Relaxed structures from a DFT study of these cases:
- rutile TiO2 with 1 Mg for Ti and 1 O vacancy in 8 formula units; lowest arrangement found, stress-free
- anatase TiO2 with 1 Mg for Ti and 1 O vacancy in 8 formula units; lowest arrangement found, stress-free
- α-PbO2-type TiO2 with 1 Mg for Ti and 1 O vacancy in 8 formula units; lowest arrangement found, stress-free
- brookite TiO2 with 1 Mg for Ti and 1 O vacancy in 8 formula units; lowest arrangement found, stress-free

They can include metastable forms, forms that only their symmetry keeps from distorting, and reference structures, such as a clean host or a free molecule. Many lattices were held, and may come from another functional. Learned potentials proposed many of the starting structures, and made any amorphous part.

A crystal, started in the rutile structure (MgTi7O15), loosely relaxed in PBEsol with the lattice free:
{"group": "Imm2", "cell": {"a": 6.385, "b": 11.95, "c": 6.643}, "sites": [["Mg", "2b", 0, 0.5, 0.5484], ["O", "2a", 0, 0, 0.1925], ["O", "2a", 0, 0, 0.8065], ["O", "2b", 0, 0.5, 0.8472], ["O", "4d", 0, 0.2468, 0.7921], ["O", "4d", 0, 0.25, 0.1862], ["O", "8e", 0.1983, 0.1227, 0.502], ["O", "8e", 0.1995, 0.3694, 0.4941], ["Ti", "2a", 0, 0, 0.5171], ["Ti", "4d", 0, 0.1192, 0.0063], ["Ti", "4d", 0, 0.2554, 0.4753], ["Ti", "4d", 0, 0.3576, 0.9656]]}

A crystal, started in the rutile structure (MgTi7O15), loosely relaxed in PBEsol with the lattice free:
{"group": "Cm", "cell": {"a": 13.727, "b": 6.372, "c": 6.659, "beta": 119.0}, "sites": [["Mg", "2a", 0.2526, 0, 0.2614], ["O", "2a", 0.0027, 0, 0.3033], ["O", "2a", 0.003, 0, 0.6956], ["O", "2a", 0.2431, 0, 0.9403], ["O", "2a", 0.2488, 0, 0.5655], ["O", "2a", 0.254, 0.5, 0.0653], ["O", "2a", 0.2575, 0.5, 0.4563], ["O", "2a", 0.4987, 0, 0.1636], ["O", "4b", 0.114, 0.2102, 0.105], ["O", "4b", 0.1249, 0.3089, 0.6252], ["O", "4b", 0.3734, 0.3023, 0.871], ["O", "4b", 0.3907, 0.1982, 0.393], ["Ti", "2a", 0.0056, 0, 0.9867], ["Ti", "2a", 0.1223, 0, 0.6034], ["Ti", "2a", 0.1463, 0.5, 0.1708], ["Ti", "2a", 0.252, 0.5, 0.7762], ["Ti", "2a", 0.3522, 0, 0.8782], ["Ti", "2a", 0.3865, 0.5, 0.3867], ["Ti", "2a", 0.4992, 0, 0.4378]]}

A crystal, started in the rutile structure (MgTi7O15), relaxed in PBEsol with the lattice free:
{"group": "Cm", "cell": {"a": 13.596, "b": 6.427, "c": 6.611, "beta": 118.97}, "sites": [["Mg", "2a", 0.3597, 0.5, 0.369], ["O", "2a", 0.0014, 0, 0.6659], ["O", "2a", 0.233, 0.5, 0.4388], ["O", "2a", 0.2357, 0.5, 0.031], ["O", "2a", 0.2494, 0, 0.5568], ["O", "2a", 0.2531, 0, 0.9543], ["O", "2a", 0.495, 0, 0.188], ["O", "2a", 0.4952, 0, 0.7929], ["O", "4b", 0.1156, 0.1914, 0.1166], ["O", "4b", 0.1192, 0.2977, 0.6128], ["O", "4b", 0.3703, 0.1913, 0.3655], ["O", "4b", 0.3749, 0.3086, 0.8728], ["Ti", "2a", 0.1294, 0.5, 0.1364], ["Ti", "2a", 0.1449, 0, 0.6687], ["Ti", "2a", 0.2452, 0.5, 0.7551], ["Ti", "2a", 0.2503, 0, 0.2681], ["Ti", "2a", 0.3872, 0, 0.8782], ["Ti", "2a", 0.4922, 0, 0.4844], ["Ti", "2a", 0.4979, 0.5, 0.9319]]}

A crystal, started in the rutile structure (MgTi7O15), relaxed in r2SCAN+rVV10 with the lattice free:
{"group": "Cm", "cell": {"a": 13.619, "b": 6.42, "c": 6.587, "beta": 118.85}, "sites": [["Mg", "2a", 0.36, 0.5, 0.368], ["O", "2a", 0.0008, 0, 0.6655], ["O", "2a", 0.2348, 0.5, 0.4397], ["O", "2a", 0.2362, 0.5, 0.0319], ["O", "2a", 0.25, 0, 0.557], ["O", "2a", 0.2522, 0, 0.953], ["O", "2a", 0.4955, 0, 0.1888], ["O", "2a", 0.4955, 0, 0.7937], ["O", "4b", 0.1157, 0.1913, 0.1177], ["O", "4b", 0.1193, 0.2975, 0.6121], ["O", "4b", 0.3704, 0.1918, 0.365], ["O", "4b", 0.3752, 0.3084, 0.8744], ["Ti", "2a", 0.1296, 0.5, 0.1371], ["Ti", "2a", 0.144, 0, 0.6667], ["Ti", "2a", 0.2444, 0.5, 0.7535], ["Ti", "2a", 0.2499, 0, 0.2671], ["Ti", "2a", 0.3868, 0, 0.8784], ["Ti", "2a", 0.4911, 0, 0.4836], ["Ti", "2a", 0.4973, 0.5, 0.9325]]}

A crystal, started in the rutile structure (MgTi7O15), relaxed in LDA with the lattice free:
{"group": "Cm", "cell": {"a": 13.492, "b": 6.371, "c": 6.541, "beta": 118.92}, "sites": [["Mg", "2a", 0.3595, 0.5, 0.3677], ["O", "2a", 0.0009, 0, 0.6649], ["O", "2a", 0.2336, 0.5, 0.4402], ["O", "2a", 0.2357, 0.5, 0.0307], ["O", "2a", 0.2497, 0, 0.5575], ["O", "2a", 0.2536, 0, 0.9557], ["O", "2a", 0.4953, 0, 0.1892], ["O", "2a", 0.496, 0, 0.794], ["O", "4b", 0.1156, 0.1917, 0.1169], ["O", "4b", 0.1191, 0.2973, 0.6127], ["O", "4b", 0.3703, 0.1919, 0.3658], ["O", "4b", 0.375, 0.3081, 0.8736], ["Ti", "2a", 0.129, 0.5, 0.1338], ["Ti", "2a", 0.1445, 0, 0.668], ["Ti", "2a", 0.2452, 0.5, 0.7517], ["Ti", "2a", 0.2502, 0, 0.2669], ["Ti", "2a", 0.3867, 0, 0.8789], ["Ti", "2a", 0.4922, 0, 0.4851], ["Ti", "2a", 0.4977, 0.5, 0.9325]]}

A crystal, started in the columbite structure (1 Mg, 15 O and 7 Ti atoms), loosely relaxed in PBEsol with the lattice free:
23
Lattice="-0.045 -0.0239 4.945 4.5822 5.5061 -0.0685 -4.5196 5.4545 0.0149" pbc="T T T"
O -1.241 2.03 0.33
O -1.024 4.828 0.365
O -1.174 7.576 0.445
Ti -2.136 3.58 1.114
Ti 0.123 1.081 1.254
Mg 2.204 3.575 1.342
Ti 0.02 6.358 1.282
O -3.613 4.754 1.794
O 1.249 7.6 1.982
O 0.988 4.911 2.114
O 1.215 2.075 2.153
O 3.536 6.094 2.686
O -1.246 3.38 2.779
O -1.071 6.176 2.871
O -1.181 8.895 3.059
Ti 0.202 9.986 3.348
Ti 2.21 7.208 3.57
Ti 0.051 4.498 3.661
Ti -2.213 7.289 3.856
O 1.292 8.84 4.374
O 1.17 3.352 4.511
O -3.608 6.036 4.533
O 1.087 6.098 4.536

A crystal, started in the columbite structure (1 Mg, 15 O and 7 Ti atoms), relaxed in PBEsol with the lattice free:
23
Lattice="0.053 -0.0198 4.9495 4.4935 5.4534 0.0268 -4.6368 5.5718 -0.0713" pbc="T T T"
O -1.267 2.143 0.358
O 3.537 4.839 0.353
O -1.11 4.933 0.478
Ti -0.108 0.875 1.083
Ti -2.399 3.72 1.244
Mg 2.188 3.754 1.237
Ti 0.113 6.192 1.46
O 1.29 2.036 1.856
O -3.558 4.917 1.992
O 1.182 7.622 2.111
O 1.002 4.905 2.243
O 3.466 6.144 2.844
O -1.271 3.45 2.893
O -1.109 6.232 2.887
O -1.283 8.874 2.905
Ti -2.525 7.403 3.33
Ti 2.263 7.262 3.712
Ti -0.066 10.012 3.655
Ti -0.041 4.492 3.857
O 1.228 3.342 4.442
O -3.532 6.247 4.415
O 0.978 6.18 4.633
O 1.15 8.898 4.585

A crystal, started in the columbite structure (1 Mg, 15 O and 7 Ti atoms), loosely relaxed in r2SCAN+rVV10 with the lattice free:
23
Lattice="0.0512 -0.0178 4.9528 4.4945 5.4565 0.0274 -4.6179 5.5586 -0.0676" pbc="T T T"
O -1.256 2.144 0.362
O 3.528 4.842 0.355
O -1.105 4.934 0.474
Ti -0.097 0.871 1.09
Ti -2.383 3.717 1.244
Mg 2.189 3.753 1.24
Ti 0.124 6.198 1.458
O 1.288 2.046 1.865
O -3.541 4.911 2
O 1.189 7.62 2.117
O 1.009 4.904 2.236
O -1.258 3.44 2.893
O 3.468 6.139 2.852
O -1.098 6.216 2.895
O -1.264 8.863 2.891
Ti -2.507 7.393 3.344
Ti 2.27 7.265 3.722
Ti -0.064 10.005 3.66
Ti -0.034 4.494 3.855
O -3.51 6.229 4.427
O 1.235 3.344 4.453
O 0.99 6.172 4.636
O 1.156 8.886 4.592

A crystal, started in the columbite structure (1 Mg, 15 O and 7 Ti atoms), loosely relaxed in LDA with the lattice free:
23
Lattice="0.0467 -0.0191 4.9123 4.4706 5.4052 0.0218 -4.574 5.4904 -0.065" pbc="T T T"
O 3.511 4.789 0.34
O -1.248 2.124 0.364
O -1.087 4.886 0.479
Ti -0.093 0.847 1.085
Ti -2.351 3.661 1.229
Mg 2.183 3.709 1.222
Ti 0.129 6.127 1.451
O 1.276 2.02 1.84
O -3.514 4.856 1.973
O 1.19 7.543 2.096
O 1.017 4.849 2.229
O 3.453 6.075 2.824
O -1.247 3.405 2.87
O -1.073 6.138 2.891
O -1.245 8.759 2.863
Ti -2.484 7.31 3.316
Ti -0.049 9.906 3.614
Ti 2.254 7.193 3.692
Ti -0.036 4.454 3.825
O 1.234 3.303 4.41
O -3.486 6.154 4.387
O 1.172 8.798 4.54
O 0.988 6.112 4.604

A crystal, started in the brookite structure (1 Mg, 15 O and 7 Ti atoms), loosely relaxed in PBEsol with the lattice free:
23
Lattice="0.0629 -0.0544 5.2062 -0.1578 5.5839 -0.0573 -9.3627 0.2665 -0.1123" pbc="T T T"
O -7.389 2.393 0.051
O -7.143 5.079 0.144
Ti -1.685 5.445 0.392
Mg -3.634 2.493 0.636
O -5.029 3.928 0.807
O -9.287 1.038 0.881
O -4.755 1.011 1.624
Ti -8.091 2.316 1.809
Ti -5.974 5.093 1.783
O -2.362 5.149 2.174
O -2.715 2.382 2.444
O -0.148 2.962 2.496
O -6.947 3.628 2.72
O -7.39 0.928 2.831
Ti -3.707 0.966 3.191
Ti -1.65 3.744 3.166
O -4.969 4.953 3.461
O -4.794 2.149 4.13
O -0.385 5.062 4.09
Ti -5.959 3.535 4.359
Ti -8.043 0.588 4.59
O -2.6 0.897 4.856
O -2.231 3.698 4.938

A crystal, started in the brookite structure (1 Mg, 15 O and 7 Ti atoms), loosely relaxed in PBEsol with the lattice free:
23
Lattice="-0.1156 -0.0718 5.2381 0.111 5.5168 -0.076 -9.3786 -0.1866 0.2055" pbc="T T T"
O -2.431 0.79 0.056
O -6.721 4.83 0.269
O -7.111 2.128 0.379
Ti -1.121 5.151 0.781
O -9.113 0.597 0.925
Ti -3.76 1.862 0.93
O -4.704 3.514 1.068
O -4.742 0.673 1.785
O -9.341 3.42 1.886
Ti -5.864 4.784 2.024
Ti -8.098 2.093 2.135
O -1.977 4.874 2.37
O -2.592 2.124 2.468
O -6.812 3.224 2.918
O -7.204 0.453 2.993
Ti -1.281 3.189 3.063
Mg -3.459 0.465 3.494
O -9.24 1.682 3.638
O -4.759 4.521 3.629
O -4.69 1.818 4.443
Ti -5.717 3.331 4.57
Ti -7.953 0.681 4.778
O -1.502 3.777 4.762

A crystal, started in the brookite structure (1 Mg, 15 O and 7 Ti atoms), loosely relaxed in PBEsol with the lattice free:
23
Lattice="-0.0871 0.0699 5.2196 -0.092 5.5237 0.0739 -9.3342 0.1551 0.1554" pbc="T T T"
O -7.278 2.352 0.348
O -6.943 5.004 0.41
O -0.04 1.026 0.789
Ti -3.501 2.226 0.792
Mg -1.486 5.034 0.845
O -4.838 3.672 1.051
O -4.773 0.954 1.754
Ti -8.363 2.479 1.899
Ti -5.788 4.868 1.941
O -0.388 3.5 2.03
O -2.743 2.289 2.538
O -2.471 5.13 2.672
O -7.014 3.675 2.922
O -8.015 1.248 3.192
Ti -1.662 3.757 3.423
Ti -3.749 0.832 3.463
O -5.021 4.881 3.74
O -4.868 2.132 4.342
O -0.32 4.668 4.437
Ti -6.133 3.461 4.572
Ti -8.305 0.593 4.863
O -2.847 0.817 5.101
O -2.471 3.469 5.125

A crystal, started in the brookite structure (1 Mg, 15 O and 7 Ti atoms), loosely relaxed in PBEsol with the lattice free:
23
Lattice="-0.0833 -0.0577 5.1737 0.1447 5.5428 -0.0612 -9.3676 -0.244 0.1492" pbc="T T T"
O -6.732 4.629 0.234
O -7.135 1.745 0.414
Mg -3.201 2.37 0.644
Ti -1.044 4.944 0.681
O -9.261 0.558 1.083
O -4.896 3.265 1.069
O -0.002 3.525 1.579
Ti -5.998 4.468 2.019
Ti -8.251 1.831 2.08
O -1.972 4.894 2.333
O -2.477 2.081 2.487
O -7.309 0.315 2.94
O -4.572 5.146 2.861
O -6.822 3.113 2.979
Ti -1.205 3.313 3.24
Ti -3.31 0.674 3.421
O -9.253 1.687 3.692
O -4.567 1.893 4.164
O 0.01 4.67 4.153
Ti -8.251 0.166 4.588
Ti -6.048 2.785 4.76
O -2.041 3.477 4.871
O -2.552 0.536 5.073

A crystal, started in the brookite structure (1 Mg, 15 O and 7 Ti atoms), loosely relaxed in PBEsol with the lattice free:
23
Lattice="-0.062 -0.065 5.2207 0.0626 5.4905 -0.0687 -9.2852 -0.1054 0.1103" pbc="T T T"
O -6.79 4.638 0.184
O -7.898 1.536 0.524
Ti -3.461 2.064 0.69
Mg -1.424 4.678 0.73
O -4.728 3.5 0.966
O -4.669 0.723 1.677
O -0.118 3.569 1.824
Ti -5.812 4.885 1.819
Ti -8.119 2.188 2.195
O -2.589 2.02 2.423
O -2.236 4.738 2.557
O -7.225 0.4 2.886
O -6.759 3.234 2.872
Ti -3.416 0.51 3.352
O -0.047 1.717 3.441
Ti -1.29 3.235 3.35
O -4.719 4.606 3.524
O -4.693 1.798 4.311
Ti -8.226 0.197 4.444
Ti -5.638 3.38 4.42
O -0.2 4.578 4.393
O -2.261 3.057 4.991
O -2.69 0.481 5.057

A crystal, started in the brookite structure (1 Mg, 15 O and 7 Ti atoms), relaxed in PBEsol with the lattice free:
23
Lattice="-0.0886 0.0439 5.1773 -0.1528 5.5753 0.0464 -9.3636 0.258 0.1585" pbc="T T T"
O -7.425 2.642 0.461
O -6.892 5.257 0.53
Ti -3.343 2.148 0.733
Ti -1.265 5.057 0.703
O -0.074 0.929 1.091
O -4.566 0.883 1.696
O -0.284 3.76 1.714
Ti -8.423 2.593 2.05
Ti -6.321 5.601 2.289
O -2.445 4.902 2.388
O -2.685 2.218 2.514
O -7.255 1.22 2.959
O -7.098 3.901 2.976
Ti -3.392 0.461 3.16
Ti -1.314 3.427 3.422
O -9.462 2.391 3.73
O -5.104 5.164 3.758
O -0.413 4.867 4.305
Mg -8.265 1.021 4.716
Ti -6.381 3.855 4.701
O -2.701 0.765 4.955
O -2.33 3.499 5.063
O -4.9 2.908 5.16

A crystal, started in the brookite structure (1 Mg, 15 O and 7 Ti atoms), loosely relaxed in r2SCAN+rVV10 with the lattice free:
23
Lattice="-0.0815 0.0391 5.1768 -0.1442 5.5678 0.0412 -9.354 0.2435 0.1456" pbc="T T T"
O -7.404 2.611 0.448
O -6.884 5.234 0.513
Ti -3.34 2.148 0.723
Ti -1.249 5.051 0.703
O -0.066 0.934 1.086
O -4.565 0.887 1.694
O -0.272 3.756 1.719
Ti -8.404 2.57 2.038
Ti -6.305 5.583 2.268
O -2.43 4.908 2.392
O -2.683 2.223 2.513
O -7.248 1.2 2.958
O -7.08 3.879 2.959
Ti -3.391 0.468 3.166
Ti -1.304 3.417 3.421
O -9.45 2.363 3.722
O -5.088 5.148 3.748
O -0.388 4.853 4.307
Mg -8.252 1.002 4.705
Ti -6.363 3.822 4.68
O -2.68 0.762 4.958
O -4.881 2.846 5.082
O -2.322 3.503 5.068

A crystal, started in the brookite structure (1 Mg, 15 O and 7 Ti atoms), loosely relaxed in LDA with the lattice free:
23
Lattice="-0.0882 0.0481 5.1306 -0.152 5.5237 0.0509 -9.2817 0.2567 0.1579" pbc="T T T"
O -7.357 2.615 0.458
O -6.844 5.214 0.526
Ti -3.314 2.127 0.729
Ti -1.262 5.015 0.7
O -0.073 0.925 1.082
O -4.524 0.873 1.674
O -0.283 3.728 1.704
Ti -8.35 2.571 2.041
Ti -6.27 5.554 2.268
O -2.423 4.857 2.372
O -2.665 2.202 2.503
O -7.19 1.218 2.943
O -7.04 3.87 2.943
Ti -3.362 0.462 3.139
Ti -1.301 3.403 3.394
O -9.378 2.365 3.706
O -5.065 5.125 3.739
O -0.402 4.827 4.267
Mg -8.191 1.015 4.681
Ti -6.328 3.823 4.655
O -2.666 0.757 4.916
O -2.314 3.477 5.024
O -4.856 2.868 5.09
